Relaxed structures from a DFT study of an As dangling bond (backed by two Ga and one As) near the interface of Al2O3 on As-terminated GaAs(001)

They can include metastable forms and reference structures, such as a clean host or a free molecule. Learned potentials proposed many of the starting structures, and made any amorphous part.

A periodic cell (Al56As56Ga48H3O78, charge -1), relaxed in r2SCAN:
241
Lattice="11.3358 0 0 0 11.3358 0 -0.0883 -0.3394 31.3893" pbc="T T T"
As 9.639 3.462 0.035
As 3.725 3.506 0.27
As 1.135 6.504 0.266
As 7.551 7.3 0.289
As 0.891 0.385 0.388
As 6.721 0.565 0.455
H 0.074 5.451 0.533
As 10.331 10.032 0.582
As 4.924 10.183 0.711
Ga 8.592 5.276 1.39
Ga 5.563 2.5 1.617
Ga 11.186 2.502 1.603
Ga 2.757 5.247 1.669
Ga 0.057 8.087 1.784
Ga 5.915 8.211 1.85
Ga 2.825 11.003 1.858
Ga 8.481 11.055 1.984
As 7.097 3.936 2.964
As 4.27 6.742 3.025
As 1.346 3.845 3.129
As 9.87 6.684 3.101
As 4.196 1.167 3.228
As 1.482 9.482 3.228
As 9.944 1.153 3.263
As 7.182 9.565 3.408
Ga 5.681 5.308 4.449
Ga 8.451 2.58 4.549
Ga 11.301 5.295 4.533
Ga 2.768 2.534 4.625
Ga 2.902 8.071 4.597
Ga 0.025 10.971 4.59
Ga 5.636 11.035 4.619
Ga 8.569 8.062 4.674
As 1.409 1.057 6.037
As 7.079 1.121 6.001
As 4.254 3.949 5.973
As 9.886 3.93 6.016
As 1.422 6.684 5.984
As 7.055 6.682 6.007
As 4.247 9.565 6.018
As 9.964 9.55 6.032
Ga 5.65 2.523 7.404
Ga 11.303 2.478 7.417
Ga 2.838 5.316 7.432
Ga 8.477 5.312 7.45
Ga 0.042 8.129 7.418
Ga 5.672 8.15 7.416
Ga 2.83 10.977 7.447
Ga 8.504 10.996 7.398
As 4.257 1.089 8.838
As 1.402 3.888 8.841
As 9.919 6.744 8.836
As 7.09 9.576 8.834
As 9.901 1.066 8.857
As 7.059 3.901 8.867
As 4.244 6.755 8.854
As 1.418 9.545 8.862
Ga 2.826 2.483 10.267
Ga 8.478 2.483 10.276
Ga -0.024 5.309 10.253
Ga 5.662 5.347 10.269
Ga 2.829 8.152 10.294
Ga 8.505 8.154 10.259
Ga -0.022 10.951 10.259
Ga 5.686 11.017 10.253
As 1.404 1.032 11.653
As 7.1 1.066 11.726
As 4.242 3.94 11.678
As 9.855 3.941 11.689
As 1.396 6.705 11.691
As 7.099 6.74 11.705
As 4.256 9.609 11.666
As 9.883 9.56 11.713
Ga 11.263 2.444 12.991
Ga 5.7 2.564 13.08
Ga 2.811 5.31 13.139
Ga 11.273 8.083 13.092
Ga 5.698 8.218 13.057
Ga 2.845 11.003 13.115
Ga 8.461 5.33 13.216
Ga 8.502 10.977 13.192
As 1.361 3.771 14.419
As 1.39 9.495 14.444
As 9.959 1.091 14.53
As 4.269 1.188 14.463
As 4.3 6.814 14.481
As 7.043 9.544 14.605
As 7.044 3.893 14.664
As 9.911 6.73 14.653
Ga 11.231 5.038 15.895
Ga 2.841 8.181 15.904
Ga 0.12 10.977 15.894
Ga 5.667 11.139 15.896
Ga 2.805 2.495 15.967
Ga 5.495 5.313 16.009
Ga 8.537 2.434 16.069
Ga 8.542 8.227 16.116
As 1.927 6.067 16.997
As 9.591 10.142 17.147
As 3.708 10.204 17.154
As 1.86 0.62 17.385
As 3.706 4.341 17.422
As 7.04 1.032 17.538
As 10.122 3.599 17.496
As 7.048 6.692 17.508
H 5.943 2.12 17.702
H 1.455 6.303 18.416
Al 8.693 5.209 18.601
Al 10.026 9.846 19.424
Al 4.231 10.269 19.51
O 9.727 6.112 19.707
Al 6.382 7.398 19.728
O 10.884 8.332 19.973
O 5.054 8.738 20.024
O 5.303 0.295 20.105
O 8.395 10.138 20.129
O 8.175 4.336 20.166
O 2.22 7.493 20.243
O 2.564 10.315 20.187
Al 7.257 0.13 20.31
O 2.717 1.985 20.293
Al 1.466 0.571 20.44
O 5.466 3.252 20.443
O 5.111 6.263 20.45
Al 1.176 9.076 20.407
O 0.054 10.657 20.416
O 8.241 1.606 20.58
Al 4.434 1.798 20.602
O 0.246 1.964 20.624
O 0.342 4.631 20.64
Al 3.927 7.559 20.717
Al 7.231 3.073 20.841
O 2.83 4.682 20.819
Al 1.536 5.911 20.803
O 7.731 7.748 20.801
Al 9.874 4.76 20.945
Al 9.58 7.423 20.933
Al 1.521 3.268 20.966
Al 4.582 4.708 21.154
Al 9.973 1.66 21.306
Al 7.856 9.235 21.881
O 9.68 3.27 22.085
O 7.197 10.924 22.138
O 9.722 6.059 22.19
O 9.591 8.905 22.162
O 1.051 9.056 22.183
O 1.756 0.621 22.308
O 4.399 1.692 22.372
Al 10.92 10.121 22.416
O 10.134 0.401 22.511
O 1.31 6.368 22.521
O 3.748 7.723 22.451
O 6.996 2.898 22.62
O 1.465 3.443 22.91
O 4.841 4.577 22.862
O 4.146 10.249 22.94
Al 3.389 0.386 23.041
Al 2.056 7.91 23.04
O 6.666 8.524 23.177
Al 4.923 8.81 23.284
Al 8.561 3.062 23.444
Al 5.456 2.556 23.497
Al 1.333 1.8 23.609
Al 1.293 5.063 23.726
Al 7.51 0.219 23.776
Al 9.521 5.942 23.92
O 11.193 10.326 24.215
O 8.633 1.546 24.25
O 6.021 0.931 24.421
O 8.474 4.516 24.378
O 2.741 1.131 24.514
O 8.74 7.404 24.467
Al 10.041 0.409 24.581
O -0.045 1.796 24.648
Al 4.59 5.067 24.593
O 2.744 5.617 24.599
O 8.645 10.412 24.583
O 11.084 5.38 24.664
O 2.045 8.489 24.689
Al 6.725 7.673 24.838
O 4.923 3.324 24.952
O 6.275 5.942 25.032
O 4.909 8.243 24.951
Al 9.106 8.888 25.369
Al 0.766 9.518 25.435
Al 3.473 9.018 25.835
Al 7.485 4.901 25.854
O 4.265 10.6 25.972
Al 5.633 0.364 26.082
Al 2.865 0.558 26.209
O 7.551 8.534 26.273
O 10.712 8.746 26.32
Al 2.723 6.035 26.396
O 1.922 10.352 26.401
O 10.284 0.492 26.514
Al -0.039 1.977 26.45
O 4.146 5.049 26.488
Al 10.806 5.136 26.512
O 8.971 5.64 26.61
Al 4.711 3.39 26.736
O 1.706 1.887 26.815
O 4.449 1.528 26.856
O 10.579 3.477 26.958
O 6.541 3.829 26.961
O 1.129 5.61 26.97
O 3.148 7.687 26.977
O 6.989 0.094 27.052
Al 7.686 8.426 28.005
Al 11.08 8.681 28.156
Al 10.299 0.292 28.295
O 3.7 3.167 28.419
Al 8.811 5.68 28.394
O 7.391 6.748 28.471
Al 1.742 2.389 28.559
O 10.534 5.532 28.642
O 11.182 1.772 28.669
Al 6.793 3.587 28.743
O 1.021 7.619 28.698
O 9.368 8.618 28.653
O 0.19 10.34 28.664
Al 6.906 0.165 28.8
Al 4.416 1.412 28.782
Al 2.946 7.711 28.774
O 8.463 4.042 28.878
Al 1.03 5.743 28.924
O 5.085 -0.23 28.989
O 6.18 1.972 29.024
O 2.634 0.899 29.066
Al 10.518 3.532 29.057
O 1.031 3.898 29.143
O 2.894 5.895 29.071
O 8.796 -0.001 29.158
O 7.046 9.515 29.243
O 4.815 7.782 29.284
O 5.64 4.875 29.374
O 2.927 9.43 29.37
Al 3.891 4.493 29.644
Al 1.741 10.746 29.56
Al 6.087 6.579 29.733
Al 4.754 9.544 29.739
Al 8.718 9.737 30.039

A periodic cell (Al56As56Ga48H3O78, charge +1), relaxed in r2SCAN:
241
Lattice="11.3358 0 0 0 11.3358 0 -0.0883 -0.3394 31.3893" pbc="T T T"
As 10.144 4.023 0.23
As 3.678 3.521 0.286
As 1.129 6.515 0.311
As 7.512 7.33 0.324
As 0.866 0.382 0.398
As 6.678 0.564 0.471
H 11.301 5.243 0.471
As 10.296 10.038 0.6
As 4.889 10.189 0.713
Ga 5.502 2.49 1.623
Ga 8.478 5.421 1.58
Ga 11.294 2.45 1.722
Ga 2.752 5.251 1.704
Ga 0.019 8.093 1.807
Ga 5.872 8.236 1.877
Ga 2.803 11.008 1.881
Ga 8.432 11.049 1.999
As 7.05 3.918 2.989
As 4.238 6.766 3.057
As 1.366 3.866 3.212
As 9.862 6.726 3.197
As 1.461 9.485 3.247
As 4.17 1.168 3.259
As 9.889 1.165 3.275
As 7.149 9.574 3.44
Ga 5.654 5.333 4.481
Ga 8.427 2.604 4.592
Ga 11.285 5.299 4.603
Ga 2.873 8.082 4.636
Ga 0.005 10.987 4.603
Ga 2.78 2.534 4.691
Ga 8.539 8.109 4.743
Ga 5.613 11.046 4.653
As 7.062 1.13 6.025
As 4.257 3.964 6.006
As 1.409 6.697 6.02
As 7.035 6.692 6.033
As 4.225 9.575 6.042
As 1.387 1.062 6.058
As 9.864 3.934 6.054
As 9.952 9.586 6.065
Ga 5.642 2.535 7.442
Ga 0.023 8.145 7.449
Ga 5.648 8.161 7.446
Ga 8.487 11.018 7.437
Ga 11.286 2.481 7.452
Ga 2.826 5.326 7.468
Ga 8.454 5.325 7.485
Ga 2.806 10.983 7.475
As 4.243 1.091 8.849
As 7.074 9.582 8.848
As 9.89 1.073 8.884
As 1.393 3.89 8.856
As 7.051 3.907 8.892
As 4.232 6.76 8.875
As 9.903 6.753 8.851
As 1.405 9.551 8.883
Ga 2.815 2.488 10.287
Ga 8.467 2.489 10.303
Ga 11.298 5.315 10.27
Ga 5.649 5.353 10.293
Ga 2.815 8.159 10.316
Ga 8.487 8.161 10.276
Ga 5.67 11.023 10.271
Ga 11.3 10.955 10.283
As 1.4 1.03 11.662
As 7.089 1.065 11.734
As 4.235 3.938 11.686
As 9.849 3.944 11.7
As 1.389 6.704 11.698
As 7.091 6.741 11.714
As 4.249 9.609 11.674
As 9.872 9.56 11.719
Ga 11.26 2.445 12.998
Ga 5.691 2.564 13.09
Ga 2.804 5.31 13.149
Ga 11.259 8.084 13.098
Ga 5.686 8.216 13.064
Ga 2.839 11.003 13.128
Ga 8.45 5.331 13.228
Ga 8.491 10.976 13.199
As 1.36 3.766 14.419
As 1.386 9.487 14.439
As 9.951 1.088 14.526
As 4.263 1.187 14.466
As 4.293 6.811 14.48
As 7.034 9.542 14.602
As 7.037 3.89 14.666
As 9.908 6.727 14.652
Ga 11.228 5.035 15.893
Ga 2.834 8.177 15.906
Ga 0.124 10.983 15.883
Ga 5.661 11.136 15.893
Ga 2.801 2.495 15.973
Ga 5.487 5.311 16.01
Ga 8.534 2.433 16.066
Ga 8.523 8.217 16.109
As 1.918 6.066 16.993
As 9.614 10.11 17.131
As 3.706 10.199 17.143
As 1.856 0.614 17.378
As 3.699 4.344 17.422
As 7.046 1.02 17.527
As 10.129 3.585 17.485
As 7.044 6.685 17.496
H 5.953 2.107 17.697
H 1.436 6.306 18.409
Al 8.695 5.2 18.578
Al 10.033 9.841 19.418
Al 4.238 10.254 19.497
O 9.73 6.106 19.678
Al 6.388 7.387 19.72
O 10.893 8.326 19.957
O 5.06 8.724 20.015
O 5.311 0.279 20.092
O 8.182 4.324 20.139
O 8.403 10.129 20.118
O 2.231 7.489 20.228
O 2.57 10.308 20.172
Al 7.261 0.116 20.302
O 2.724 1.975 20.271
Al 1.475 0.561 20.425
O 5.471 3.237 20.421
O 5.123 6.248 20.448
Al 1.186 9.068 20.392
O 0.057 10.649 20.41
O 8.248 1.591 20.566
Al 4.44 1.782 20.583
O 0.254 1.953 20.609
O 0.348 4.623 20.613
Al 3.937 7.544 20.707
Al 7.238 3.061 20.813
O 2.835 4.676 20.8
Al 1.54 5.906 20.773
O 7.737 7.739 20.79
Al 1.528 3.26 20.932
Al 9.881 4.749 20.912
Al 9.586 7.415 20.906
Al 4.586 4.689 21.131
Al 9.979 1.65 21.288
Al 7.864 9.223 21.87
O 9.688 3.263 22.064
O 7.198 10.909 22.127
O 9.727 6.05 22.158
O 9.599 8.892 22.151
O 1.061 9.051 22.17
O 1.769 0.606 22.292
O 4.405 1.68 22.355
O 3.76 7.705 22.444
Al 10.928 10.109 22.394
O 10.142 0.393 22.504
O 1.317 6.364 22.495
O 7.002 2.897 22.593
O 4.838 4.522 22.849
O 1.474 3.434 22.881
Al 3.401 0.38 23.033
Al 2.065 7.905 23.02
O 4.132 10.229 22.969
O 6.675 8.511 23.176
Al 4.931 8.795 23.277
Al 8.564 3.054 23.415
Al 5.449 2.589 23.459
Al 1.341 1.792 23.571
Al 1.305 5.051 23.68
Al 7.502 0.216 23.76
Al 9.521 5.936 23.877
O 8.633 1.542 24.233
O 11.191 10.311 24.203
O 6.015 0.928 24.403
O 8.485 4.508 24.361
Al 10.038 0.398 24.535
O 2.74 1.135 24.505
O 8.751 7.384 24.469
O -0.039 1.791 24.612
Al 4.596 5.054 24.578
O 11.089 5.366 24.626
O 2.751 5.598 24.573
O 8.642 10.408 24.576
O 2.048 8.462 24.682
Al 6.728 7.664 24.832
O 4.966 3.325 24.956
O 6.274 5.93 25.02
O 4.915 8.231 24.951
Al 9.111 8.883 25.353
Al 0.771 9.502 25.413
Al 7.487 4.887 25.824
Al 3.478 9.009 25.82
O 4.263 10.595 25.975
Al 5.633 0.362 26.055
Al 2.864 0.541 26.188
O 7.565 8.511 26.277
O 10.718 8.741 26.316
Al -0.024 1.969 26.386
Al 10.81 5.133 26.438
Al 2.72 6.042 26.351
O 1.919 10.337 26.39
O 10.291 0.511 26.512
O 4.129 5.038 26.486
O 8.976 5.595 26.617
Al 4.721 3.388 26.728
O 1.694 1.857 26.831
O 4.451 1.527 26.851
O 10.619 3.475 26.946
O 1.12 5.625 26.945
O 6.986 0.089 27.034
O 6.559 3.841 26.974
O 3.147 7.678 26.974
Al 7.704 8.405 28.006
Al 11.091 8.69 28.139
Al 10.299 0.311 28.287
O 3.71 3.157 28.43
Al 8.817 5.635 28.394
O 7.422 6.725 28.508
Al 1.749 2.379 28.563
O 11.148 1.791 28.739
Al 6.81 3.567 28.738
O 10.535 5.508 28.663
O 1.016 7.612 28.707
O 9.384 8.625 28.656
O 0.188 10.352 28.669
Al 6.905 0.148 28.772
Al 4.423 1.399 28.762
Al 2.949 7.704 28.768
Al 10.543 3.548 28.923
O 8.511 3.973 28.925
Al 1.035 5.739 28.867
O 5.089 -0.242 28.986
O 6.192 1.957 29.03
O 2.638 0.898 29.089
O 1.043 3.903 29.113
O 2.884 5.896 29.108
O 8.795 0.023 29.166
O 7.066 9.509 29.24
O 4.824 7.774 29.287
O 5.657 4.856 29.395
O 2.922 9.421 29.377
Al 3.895 4.486 29.645
Al 1.743 10.745 29.552
Al 6.089 6.567 29.74
Al 4.749 9.538 29.734
Al 8.737 9.748 30.013

A periodic cell (Al56As56Ga48H3O78, net moment 1 μB), relaxed in r2SCAN:
241
Lattice="11.3358 0 0 0 11.3358 0 -0.0883 -0.3394 31.3893" pbc="T T T"
As 10.136 3.987 0.185
As 3.689 3.521 0.277
As 1.231 6.603 0.269
As 7.523 7.326 0.312
As 0.875 0.384 0.393
H 11.248 5.129 0.35
As 6.692 0.56 0.463
As 10.311 10.034 0.593
As 4.902 10.19 0.712
Ga 5.518 2.495 1.618
Ga 8.502 5.402 1.556
Ga 11.297 2.458 1.712
Ga 2.76 5.275 1.682
Ga 0.062 8.092 1.79
Ga 5.887 8.232 1.875
Ga 2.813 11.011 1.878
Ga 8.452 11.047 1.99
As 7.064 3.924 2.98
As 4.259 6.76 3.051
As 4.184 1.172 3.249
As 1.381 3.875 3.184
As 9.886 6.726 3.161
As 1.472 9.493 3.244
As 9.909 1.164 3.263
As 7.167 9.575 3.43
Ga 5.672 5.334 4.477
Ga 8.443 2.6 4.579
Ga 11.299 5.302 4.581
Ga 2.892 8.088 4.623
Ga 0.021 10.992 4.601
Ga 5.63 11.048 4.644
Ga 2.791 2.547 4.672
Ga 8.563 8.102 4.72
As 1.403 1.073 6.05
As 7.075 1.134 6.018
As 9.879 3.939 6.041
As 4.267 3.967 6.002
As 1.421 6.7 6.006
As 7.056 6.696 6.024
As 4.241 9.579 6.035
As 9.965 9.585 6.054
Ga 5.654 2.536 7.434
Ga 11.3 2.487 7.443
Ga 0.037 8.146 7.44
Ga 5.665 8.163 7.436
Ga 8.5 11.017 7.427
Ga 2.837 5.33 7.458
Ga 8.471 5.326 7.476
Ga 2.822 10.989 7.466
As 4.252 1.099 8.849
As 9.916 6.758 8.848
As 7.086 9.587 8.846
As 9.899 1.079 8.878
As 1.4 3.899 8.854
As 7.06 3.913 8.888
As 4.242 6.767 8.87
As 1.416 9.557 8.877
Ga 2.824 2.492 10.283
Ga 8.477 2.495 10.299
Ga -0.027 5.32 10.267
Ga 5.659 5.357 10.288
Ga 2.826 8.162 10.311
Ga 8.499 8.164 10.274
Ga -0.025 10.959 10.278
Ga 5.68 11.027 10.268
As 1.403 1.04 11.663
As 7.096 1.073 11.735
As 4.24 3.947 11.687
As 9.855 3.953 11.7
As 1.394 6.713 11.699
As 7.097 6.748 11.716
As 4.254 9.617 11.676
As 9.88 9.566 11.721
Ga 11.262 2.452 13.001
Ga 5.696 2.57 13.09
Ga 2.808 5.316 13.149
Ga 11.269 8.088 13.101
Ga 5.693 8.224 13.067
Ga 2.843 11.01 13.127
Ga 8.458 5.337 13.229
Ga 8.498 10.983 13.2
As 1.363 3.774 14.424
As 1.387 9.499 14.448
As 9.958 1.095 14.531
As 4.267 1.194 14.471
As 4.296 6.818 14.485
As 7.042 9.547 14.608
As 7.042 3.896 14.669
As 9.911 6.734 14.659
Ga 11.231 5.04 15.898
Ga 2.836 8.182 15.908
Ga 0.117 10.979 15.895
Ga 5.665 11.14 15.898
Ga 2.803 2.499 15.977
Ga 5.491 5.315 16.012
Ga 8.537 2.435 16.07
Ga 8.54 8.229 16.118
As 1.924 6.069 17
As 9.585 10.149 17.143
As 3.706 10.203 17.148
As 1.856 0.618 17.387
As 3.705 4.346 17.427
As 7.04 1.031 17.538
As 10.127 3.593 17.493
As 7.047 6.692 17.5
H 5.942 2.118 17.706
H 1.444 6.304 18.419
Al 8.693 5.206 18.583
Al 10.032 9.841 19.414
Al 4.236 10.257 19.5
O 9.729 6.11 19.686
Al 6.387 7.39 19.721
O 10.893 8.328 19.962
O 5.06 8.728 20.02
O 5.306 0.283 20.096
O 8.179 4.331 20.148
O 8.402 10.13 20.123
O 2.229 7.491 20.235
O 2.569 10.309 20.179
Al 7.261 0.122 20.293
O 2.722 1.981 20.277
Al 1.472 0.565 20.42
O 5.469 3.241 20.426
Al 1.184 9.071 20.397
O 0.056 10.651 20.415
O 5.121 6.252 20.451
O 8.248 1.596 20.568
Al 4.438 1.786 20.585
O 0.252 1.957 20.611
O 0.347 4.626 20.621
Al 3.936 7.548 20.711
Al 7.236 3.063 20.817
O 2.833 4.679 20.807
Al 1.539 5.909 20.78
O 7.736 7.742 20.794
Al 1.526 3.263 20.942
Al 9.879 4.753 20.919
Al 9.584 7.419 20.913
Al 4.585 4.693 21.135
Al 9.978 1.653 21.29
Al 7.862 9.231 21.868
O 9.687 3.265 22.069
O 7.196 10.916 22.125
O 9.726 6.053 22.165
O 9.597 8.897 22.154
O 1.059 9.052 22.174
O 1.764 0.612 22.293
O 4.402 1.682 22.357
O 3.758 7.709 22.447
Al 10.927 10.115 22.396
O 10.14 0.397 22.505
O 1.315 6.365 22.503
O 7 2.896 22.598
O 1.47 3.437 22.89
O 4.838 4.531 22.852
Al 3.395 0.382 23.031
Al 2.063 7.906 23.025
O 4.132 10.234 22.961
O 6.672 8.518 23.175
Al 4.929 8.8 23.278
Al 8.563 3.055 23.419
Al 5.448 2.583 23.463
Al 1.337 1.794 23.58
Al 1.301 5.055 23.695
Al 7.502 0.218 23.76
Al 9.52 5.937 23.886
O 8.631 1.543 24.236
O 11.191 10.316 24.203
O 6.016 0.928 24.407
O 8.48 4.51 24.361
Al 10.037 0.4 24.544
O 2.739 1.132 24.504
O 8.745 7.388 24.466
O -0.042 1.791 24.622
Al 4.591 5.055 24.582
O 11.084 5.37 24.636
O 2.749 5.603 24.583
O 8.641 10.409 24.574
O 2.047 8.469 24.683
Al 6.726 7.666 24.831
O 4.914 8.234 24.95
O 4.95 3.321 24.952
O 6.272 5.932 25.019
Al 9.107 8.884 25.354
Al 0.768 9.506 25.416
Al 7.483 4.888 25.827
Al 3.476 9.009 25.823
O 4.262 10.594 25.971
Al 5.633 0.36 26.06
Al 2.864 0.544 26.19
O 7.56 8.515 26.274
O 10.713 8.742 26.312
Al -0.03 1.967 26.405
Al 2.723 6.036 26.373
O 1.917 10.342 26.391
O 10.286 0.5 26.507
O 4.138 5.038 26.484
Al 10.806 5.134 26.458
O 8.968 5.604 26.612
Al 4.716 3.384 26.727
O 1.697 1.864 26.822
O 4.45 1.523 26.85
O 10.602 3.473 26.943
O 1.12 5.617 26.946
O 6.985 0.087 27.04
O 6.553 3.833 26.964
O 3.149 7.681 26.976
Al 7.699 8.408 28.005
Al 11.085 8.686 28.139
Al 10.295 0.299 28.284
O 3.706 3.156 28.421
Al 8.81 5.641 28.392
O 7.411 6.728 28.498
Al 1.752 2.382 28.556
O 10.531 5.51 28.646
O 11.151 1.782 28.706
Al 6.803 3.569 28.733
O 1.014 7.61 28.692
O 9.379 8.623 28.652
O 0.187 10.346 28.664
Al 6.902 0.145 28.781
Al 4.421 1.399 28.767
Al 2.943 7.702 28.773
Al 10.532 3.538 28.937
O 8.498 3.981 28.907
Al 1.031 5.737 28.882
O 5.085 -0.243 28.986
O 6.188 1.959 29.026
O 2.635 0.896 29.078
O 1.035 3.897 29.11
O 2.889 5.884 29.065
O 8.794 0.015 29.164
O 7.061 9.508 29.237
O 4.817 7.773 29.29
O 5.654 4.858 29.383
O 2.92 9.423 29.37
Al 3.894 4.485 29.639
Al 1.739 10.744 29.555
Al 6.086 6.568 29.741
Al 4.743 9.537 29.737
Al 8.731 9.742 30.023

A periodic cell (Al56As56Ga48H3O78, charge -1), relaxed in HSE06:
241
Lattice="11.3358 0 0 0 11.3358 0 -0.0883 -0.3394 31.3893" pbc="T T T"
As 9.636 3.464 0.014
As 1.123 6.485 0.249
As 3.716 3.499 0.26
As 7.568 7.329 0.273
As 0.887 0.384 0.385
As 6.723 0.56 0.439
H 0.065 5.436 0.541
As 10.343 10.045 0.573
As 4.936 10.193 0.709
Ga 8.601 5.292 1.367
Ga 5.57 2.507 1.596
Ga 11.192 2.516 1.587
Ga 2.763 5.253 1.655
Ga 0.063 8.089 1.76
Ga 5.921 8.213 1.838
Ga 2.83 11.009 1.849
Ga 8.485 11.058 1.972
As 7.106 3.944 2.942
As 4.274 6.746 3.012
As 1.352 3.852 3.117
As 9.876 6.691 3.085
As 4.205 1.174 3.212
As 9.951 1.16 3.247
As 1.485 9.485 3.211
As 7.184 9.571 3.398
Ga 5.687 5.311 4.435
Ga 8.455 2.586 4.534
Ga 11.304 5.301 4.521
Ga 2.774 2.538 4.615
Ga 2.906 8.075 4.586
Ga 0.029 10.975 4.574
Ga 5.639 11.041 4.607
Ga 8.575 8.067 4.663
As 1.413 1.06 6.026
As 7.084 1.127 5.99
As 9.89 3.935 6.006
As 4.26 3.955 5.963
As 1.426 6.689 5.974
As 7.059 6.685 5.996
As 4.251 9.57 6.009
As 9.97 9.556 6.022
Ga 5.655 2.527 7.398
Ga 11.307 2.483 7.408
Ga 2.843 5.321 7.426
Ga 8.482 5.317 7.444
Ga 0.047 8.134 7.411
Ga 5.677 8.155 7.408
Ga 2.834 10.981 7.441
Ga 8.508 11.002 7.391
As 4.261 1.093 8.834
As 1.407 3.892 8.837
As 9.925 6.748 8.831
As 7.095 9.58 8.83
As 9.906 1.071 8.853
As 7.064 3.905 8.864
As 4.248 6.759 8.851
As 1.423 9.55 8.859
Ga 2.831 2.487 10.266
Ga 8.482 2.487 10.276
Ga -0.019 5.313 10.252
Ga 5.667 5.351 10.268
Ga 2.834 8.156 10.294
Ga 8.511 8.159 10.256
Ga -0.018 10.956 10.258
Ga 5.69 11.022 10.252
As 1.409 1.037 11.656
As 7.106 1.068 11.729
As 4.247 3.943 11.68
As 9.86 3.947 11.692
As 1.402 6.708 11.694
As 7.108 6.743 11.704
As 4.26 9.614 11.668
As 9.887 9.565 11.714
Ga 11.267 2.447 12.996
Ga 5.705 2.567 13.084
Ga 2.818 5.313 13.145
Ga 11.276 8.086 13.094
Ga 5.707 8.223 13.055
Ga 2.849 11.008 13.122
Ga 8.465 5.334 13.223
Ga 8.508 10.981 13.2
As 1.367 3.775 14.426
As 9.965 1.093 14.541
As 4.274 1.19 14.473
As 4.313 6.817 14.48
As 1.393 9.499 14.45
As 7.049 9.545 14.613
As 7.052 3.892 14.672
As 9.914 6.737 14.662
Ga 11.233 5.043 15.901
Ga 2.848 8.179 15.897
Ga 0.121 10.973 15.908
Ga 5.673 11.14 15.907
Ga 2.807 2.496 15.974
Ga 5.504 5.316 16.011
Ga 8.544 2.434 16.085
Ga 8.546 8.232 16.131
As 1.946 6.067 16.984
As 3.699 10.211 17.152
As 9.566 10.174 17.156
As 1.872 0.613 17.392
As 3.707 4.353 17.418
As 10.134 3.601 17.509
As 7.054 6.687 17.519
As 7.039 1.034 17.555
H 5.942 2.122 17.716
H 1.497 6.342 18.401
Al 8.699 5.204 18.61
Al 10.016 9.845 19.433
Al 4.218 10.26 19.511
O 9.723 6.109 19.723
Al 6.371 7.389 19.738
O 10.872 8.333 19.973
O 5.034 8.721 20.017
O 5.293 0.284 20.108
O 8.385 10.132 20.134
O 8.178 4.328 20.169
O 2.55 10.3 20.189
Al 7.255 0.127 20.312
O 2.713 1.978 20.304
O 2.205 7.476 20.261
Al 1.161 9.069 20.418
O 0.048 10.651 20.43
Al 1.463 0.563 20.455
O 5.465 3.242 20.45
O 5.101 6.254 20.469
O 8.243 1.599 20.586
Al 4.431 1.787 20.609
O 0.245 1.956 20.635
O 0.341 4.625 20.656
Al 3.915 7.55 20.725
Al 7.235 3.065 20.843
O 2.827 4.67 20.838
Al 1.535 5.897 20.834
O 7.719 7.748 20.808
Al 9.569 7.422 20.942
Al 1.516 3.257 20.984
Al 9.871 4.759 20.955
Al 4.578 4.693 21.163
Al 9.971 1.657 21.317
Al 7.849 9.236 21.883
O 9.674 3.266 22.088
O 7.194 10.922 22.139
O 9.716 6.057 22.2
O 9.582 8.902 22.161
O 1.037 9.045 22.19
O 1.759 0.619 22.317
O 4.4 1.686 22.377
Al 10.91 10.116 22.418
O 10.135 0.397 22.518
O 1.31 6.362 22.543
O 3.744 7.723 22.457
O 6.996 2.896 22.617
O 1.456 3.437 22.924
O 4.839 4.536 22.873
O 4.128 10.243 22.949
Al 2.053 7.91 23.044
Al 3.392 0.388 23.051
O 6.658 8.528 23.182
Al 4.917 8.813 23.292
Al 8.555 3.06 23.444
Al 5.447 2.582 23.486
Al 1.329 1.792 23.616
Al 1.288 5.056 23.743
Al 7.507 0.224 23.774
Al 9.515 5.936 23.931
O 8.634 1.545 24.247
O 11.183 10.316 24.216
O 6.021 0.931 24.42
O 8.463 4.513 24.377
O 2.739 1.133 24.517
O 8.738 7.402 24.471
Al 10.037 0.404 24.582
Al 4.587 5.055 24.607
O 2.745 5.602 24.606
O 8.641 10.416 24.583
O -0.045 1.785 24.656
O 11.076 5.37 24.674
O 2.04 8.486 24.69
Al 6.721 7.677 24.841
O 4.936 3.32 24.963
O 6.268 5.944 25.03
O 4.908 8.252 24.957
Al 9.104 8.891 25.365
Al 0.762 9.515 25.433
Al 3.464 9.025 25.834
Al 7.474 4.9 25.851
O 4.26 10.605 25.97
Al 5.629 0.369 26.078
Al 2.866 0.555 26.207
O 7.555 8.535 26.272
O 10.709 8.749 26.319
Al 2.724 6.033 26.402
O 1.927 10.344 26.39
O 10.282 0.489 26.518
Al -0.039 1.966 26.457
O 4.143 5.043 26.486
Al 10.802 5.127 26.525
O 8.964 5.624 26.604
Al 4.713 3.387 26.742
O 1.704 1.875 26.817
O 4.444 1.527 26.855
O 10.584 3.467 26.969
O 6.535 3.837 26.966
O 1.129 5.607 26.965
O 3.146 7.687 26.973
O 6.976 0.098 27.055
Al 7.693 8.426 28.003
Al 11.078 8.683 28.154
Al 10.298 0.287 28.296
O 3.706 3.167 28.412
Al 8.804 5.669 28.385
O 7.394 6.749 28.465
Al 1.74 2.381 28.556
O 10.53 5.524 28.617
O 11.188 1.764 28.668
Al 6.781 3.591 28.746
O 1.017 7.617 28.692
O 9.371 8.62 28.652
O 0.191 10.338 28.662
Al 6.899 0.16 28.799
Al 4.417 1.411 28.778
Al 2.941 7.711 28.768
O 8.447 4.045 28.885
Al 1.029 5.74 28.913
O 5.08 -0.231 28.992
O 6.173 1.975 29.022
Al 10.529 3.528 29.044
O 2.635 0.9 29.067
O 1.035 3.893 29.132
O 2.891 5.897 29.061
O 8.795 -0.003 29.153
O 7.05 9.515 29.232
O 4.809 7.785 29.285
O 5.635 4.884 29.382
O 2.92 9.428 29.371
Al 3.887 4.494 29.636
Al 1.74 10.748 29.558
Al 6.089 6.589 29.728
Al 4.744 9.545 29.738
Al 8.714 9.738 30.034
